Relaxed point defects in SbS2 (C2/m)

Each is one defect in a periodic cell, named by the atoms that it adds and removes. Nearby atoms may have rearranged, and its site needn't be the most stable one. Unless it was free, the lattice is the bulk crystal's, which may come from another functional.

Hf in place of one Sb atom (HfS32Sb15, charge -1), loosely relaxed in r2SCAN+rVV10:
48
Lattice="7.6506 -5.8647 0.0539 -1.0996 1.9549 -9.6104 7.6506 9.7745 0.0539" pbc="T T T"
S 5.603 5.943 -8.981
S 5.582 9.798 -8.977
S 5.574 -2.03 -8.949
S 5.62 1.855 -8.932
Sb 8.845 3.888 -8.822
Sb 8.85 7.816 -8.836
Sb 8.82 -0.023 -8.738
S 2.964 -0.027 -8.184
Hf 1.226 1.963 -8.233
S 10.58 5.893 -8.163
S 10.638 2.033 -8.129
S 2.939 3.94 -8.106
S 7.531 -2.09 -6.477
S 7.47 9.865 -6.455
S 7.47 5.869 -6.163
S 7.499 2.03 -6.059
S 2.34 1.852 -5.917
Sb 13.224 5.9 -5.564
Sb 5.685 7.703 -5.595
Sb 5.52 0.198 -5.381
S 10.118 7.758 -5.416
S 10.094 0.163 -5.259
Sb 5.56 3.736 -5.316
S 10.057 3.857 -5.18
Sb 1.166 0.119 -4.416
Sb 8.748 -2.174 -4.321
S 4.167 -1.884 -4.306
S 11.874 4.027 -4.219
S 4.192 5.958 -4.228
Sb 8.601 5.912 -3.963
Sb 8.649 1.876 -3.884
S 4.564 1.893 -3.824
S 6.865 -3.915 -3.522
S 6.987 -0.312 -3.476
S 6.871 7.971 -3.479
S 6.838 4.09 -3.26
S 11.086 1.951 -1.387
S 3.457 3.849 -1.377
S 11.101 5.875 -1.399
S 3.365 0.009 -1.126
Sb 5.166 -1.907 -0.769
Sb 5.13 1.85 -0.751
Sb 12.919 3.885 -0.69
Sb 5.27 5.797 -0.732
S 8.437 -0.047 -0.466
S 8.436 3.97 -0.497
S 8.57 -4.115 -0.176
S 8.553 8.196 -0.228

Hf in place of one Sb atom (HfS32Sb15, charge +1), loosely relaxed in r2SCAN+rVV10:
48
Lattice="7.6506 -5.8647 0.0539 -1.0996 1.9549 -9.6104 7.6506 9.7745 0.0539" pbc="T T T"
S 5.656 5.874 -9.02
S 5.68 1.96 -8.93
Sb 8.918 3.895 -8.875
S 5.627 9.766 -8.901
S 5.651 -2.084 -8.814
Sb 8.853 0.001 -8.766
Sb 8.833 7.794 -8.816
Hf 1.327 1.932 -8.149
S 10.657 2.031 -8.13
S 3.023 3.898 -8.05
S 10.582 5.869 -8.13
S 3.008 -0.021 -8.02
S 7.65 -2.148 -6.319
S 7.57 9.967 -6.334
S 7.522 2.031 -6.214
S 7.499 5.914 -6.149
Sb 5.623 0.012 -5.841
Sb 5.741 3.929 -5.744
Sb 5.568 7.793 -5.629
Sb 13.245 5.886 -5.541
S 2.382 1.932 -5.443
S 10.009 0.097 -5.3
S 9.997 7.721 -5.298
S 10.009 3.922 -5.217
S 4.25 1.847 -4.6
S 4.164 -1.796 -4.412
S 4.173 5.957 -4.385
S 11.821 3.963 -4.238
Sb 0.946 -0.019 -4.119
Sb 8.558 -1.955 -4.002
Sb 8.563 1.95 -3.964
Sb 8.583 5.823 -3.91
S 6.734 -0.109 -3.586
S 6.666 3.916 -3.452
S 6.757 7.948 -3.464
S 6.764 -3.892 -3.404
S 11.201 1.945 -1.411
S 3.508 3.847 -1.379
S 11.178 5.92 -1.33
S 3.414 -0.045 -1.039
Sb 5.207 1.853 -0.663
Sb 5.292 5.811 -0.736
Sb 5.171 -1.915 -0.649
Sb 13.025 3.863 -0.596
S 8.47 4.009 -0.567
S 8.467 -0.116 -0.509
S 8.636 -4.169 -0.064
S 8.603 8.202 -0.137

Hf in place of one Sb atom (HfS32Sb15, atomic moments summing to 0.7 μB), relaxed in r2SCAN+rVV10:
48
Lattice="7.6506 -5.8647 0.0539 -1.0996 1.9549 -9.6104 7.6506 9.7745 0.0539" pbc="T T T"
S 5.619 5.904 -9.018
S 5.601 -2.053 -8.878
S 5.638 1.928 -8.934
Sb 8.883 3.896 -8.877
S 5.591 9.781 -8.939
Sb 8.831 0.003 -8.762
Sb 8.832 7.812 -8.826
Hf 1.262 1.95 -8.17
S 2.968 -0.031 -8.096
S 10.64 2.041 -8.141
S 2.986 3.913 -8.083
S 10.563 5.884 -8.149
S 7.577 -2.103 -6.404
S 7.49 9.9 -6.37
S 7.551 2.014 -6.163
S 7.502 5.909 -6.155
S 2.299 1.863 -5.68
Sb 5.61 0.12 -5.61
Sb 5.69 3.83 -5.567
Sb 5.646 7.735 -5.606
Sb 13.209 5.896 -5.53
S 10.077 0.116 -5.298
S 10.063 7.736 -5.319
S 10.048 3.913 -5.199
S 4.177 -1.815 -4.328
S 4.205 5.905 -4.321
Sb 8.685 -2.093 -4.188
Sb 1.044 0.038 -4.24
S 4.456 1.904 -4.233
S 11.855 4.004 -4.214
Sb 8.63 1.901 -3.936
Sb 8.598 5.843 -3.927
S 6.816 -3.888 -3.455
S 6.883 -0.19 -3.516
S 6.811 7.947 -3.458
S 6.766 3.967 -3.367
S 11.145 1.951 -1.423
S 3.472 3.847 -1.388
S 11.131 5.909 -1.368
S 3.381 -0.014 -1.077
Sb 5.152 -1.912 -0.701
Sb 5.162 1.848 -0.705
Sb 5.27 5.808 -0.744
Sb 12.963 3.88 -0.639
S 8.444 3.992 -0.55
S 8.442 -0.092 -0.494
S 8.568 8.209 -0.171
S 8.593 -4.14 -0.113

Hf in place of one Sb atom (HfS32Sb15, charge -2, atomic moments summing to 0.7 μB), loosely relaxed in r2SCAN+rVV10:
48
Lattice="7.6506 -5.8647 0.0539 -1.0996 1.9549 -9.6104 7.6506 9.7745 0.0539" pbc="T T T"
S 5.713 1.916 -9.143
S 5.611 5.829 -9.143
S 5.739 9.499 -9.008
S 5.668 -1.785 -8.809
Sb 8.862 -0.024 -8.782
Sb 8.795 7.823 -8.817
Sb 1.399 1.927 -8.627
Sb 9.119 3.919 -8.422
S 3.157 3.87 -8.19
S 3.107 -0.037 -8.129
S 10.776 2.011 -8.145
S 10.745 5.845 -8.105
S 7.276 1.857 -6.317
S 7.194 5.946 -6.293
S 7.341 -2.127 -6.024
S 7.229 10.017 -6.015
S 9.784 3.893 -5.774
Sb 5.526 4.016 -5.643
Sb 5.553 -0.061 -5.508
S 9.76 7.814 -5.54
S 10.005 0.082 -5.442
S 2.38 1.816 -5.289
Sb 5.456 8.096 -5.309
Hf 5.811 -3.843 -4.774
S 4.162 1.89 -4.264
Sb 8.675 2.158 -4.323
Sb 8.597 5.82 -4.265
S 4.051 5.896 -4.316
S 4.277 -2.039 -4.201
Sb 1.08 -0.168 -4.114
Sb 8.57 -1.785 -3.892
S 12.146 4.115 -3.805
S 6.707 3.934 -3.508
S 6.806 0.044 -3.373
S 6.838 7.688 -3.321
S 7.14 -3.708 -2.857
S 3.465 3.817 -1.407
S 3.424 -0.017 -1.312
S 11.163 1.965 -1.304
S 11.139 5.766 -1.335
Sb 5.212 1.92 -0.865
Sb 12.759 3.837 -0.865
Sb 5.355 5.85 -0.796
Sb 5.398 -1.977 -0.669
S 8.575 -0.236 -0.589
S 8.452 4.144 -0.608
S 8.601 7.852 -0.431
S 8.567 -3.965 -0.169

Hf in place of one Sb atom (HfS32Sb15, charge +3), loosely relaxed in r2SCAN+rVV10:
48
Lattice="7.6506 -5.8647 0.0539 -1.0996 1.9549 -9.6104 7.6506 9.7745 0.0539" pbc="T T T"
S 5.623 5.885 -9.047
S 5.656 1.972 -8.922
Sb 8.735 3.936 -8.933
S 5.604 10.097 -8.885
S 5.638 -2.323 -8.802
Sb 8.853 7.707 -8.796
Sb 8.972 0.201 -8.654
S 10.648 1.999 -8.176
S 10.485 5.904 -8.219
S 3.028 -0.131 -8.022
Hf 1.483 1.926 -7.965
S 3.06 3.949 -8.011
S 7.69 -2.168 -6.324
S 7.611 9.981 -6.308
S 7.558 2.007 -6.233
S 7.524 5.943 -6.188
Sb 5.65 0.01 -5.78
Sb 5.752 3.945 -5.755
Sb 5.612 7.795 -5.588
Sb 13.287 5.893 -5.486
S 2.442 1.873 -5.4
S 10.038 0.098 -5.311
S 10.05 7.714 -5.278
S 10.066 3.929 -5.245
S 4.313 1.878 -4.574
S 4.209 5.925 -4.411
S 4.193 -1.762 -4.348
S 11.851 3.958 -4.213
Sb 0.987 -0.067 -4.101
Sb 8.576 -1.962 -4.01
Sb 8.62 1.954 -3.996
Sb 8.617 5.803 -3.96
S 6.787 -0.115 -3.558
S 6.691 3.912 -3.474
S 6.818 -3.883 -3.363
S 6.785 7.938 -3.433
S 11.091 1.909 -1.451
S 3.506 3.903 -1.381
S 11.037 5.996 -1.395
S 3.414 -0.022 -0.976
Sb 5.205 5.726 -0.901
Sb 12.799 3.889 -0.83
Sb 5.068 -1.891 -0.703
Sb 5.286 1.842 -0.602
S 8.443 3.92 -0.588
S 8.448 -0.082 -0.499
S 8.478 8.594 -0.114
S 8.49 -4.695 -0.046

Hf in place of one Sb atom (HfS32Sb15, charge +2, atomic moments summing to 0.7 μB), loosely relaxed in r2SCAN+rVV10:
48
Lattice="7.6506 -5.8647 0.0539 -1.0996 1.9549 -9.6104 7.6506 9.7745 0.0539" pbc="T T T"
S 5.645 5.829 -9.046
S 5.663 1.982 -8.947
S 5.609 9.846 -8.907
S 5.638 -2.116 -8.845
Sb 8.899 0.007 -8.777
Sb 8.89 3.901 -8.841
Sb 8.877 7.767 -8.789
Hf 1.347 1.932 -8.1
S 10.648 1.98 -8.14
S 3.017 3.939 -8.069
S 10.589 5.888 -8.141
S 3.022 -0.033 -8.006
S 7.66 -2.147 -6.325
S 7.579 9.969 -6.334
S 7.521 2.026 -6.224
S 7.494 5.916 -6.166
Sb 5.616 -0.005 -5.825
Sb 5.739 3.925 -5.721
Sb 5.575 7.787 -5.603
Sb 13.244 5.875 -5.519
S 2.393 1.942 -5.438
S 10.022 0.086 -5.299
S 10.006 7.718 -5.302
S 10.019 3.924 -5.233
S 4.257 1.837 -4.591
S 4.165 -1.8 -4.398
S 4.179 5.961 -4.368
S 11.818 3.97 -4.227
Sb 0.95 -0.024 -4.122
Sb 8.563 -1.953 -4.009
Sb 8.577 1.941 -3.983
Sb 8.592 5.82 -3.934
S 6.743 -0.103 -3.581
S 6.775 -3.892 -3.392
S 6.68 3.913 -3.44
S 6.768 7.952 -3.449
S 11.176 1.928 -1.395
S 3.516 3.881 -1.417
S 11.153 5.935 -1.346
S 3.396 -0.062 -1.019
Sb 5.288 5.805 -0.774
Sb 5.193 1.846 -0.702
Sb 12.948 3.898 -0.683
Sb 5.166 -1.91 -0.65
S 8.47 -0.059 -0.485
S 8.488 3.986 -0.532
S 8.618 -4.217 -0.051
S 8.59 8.22 -0.101
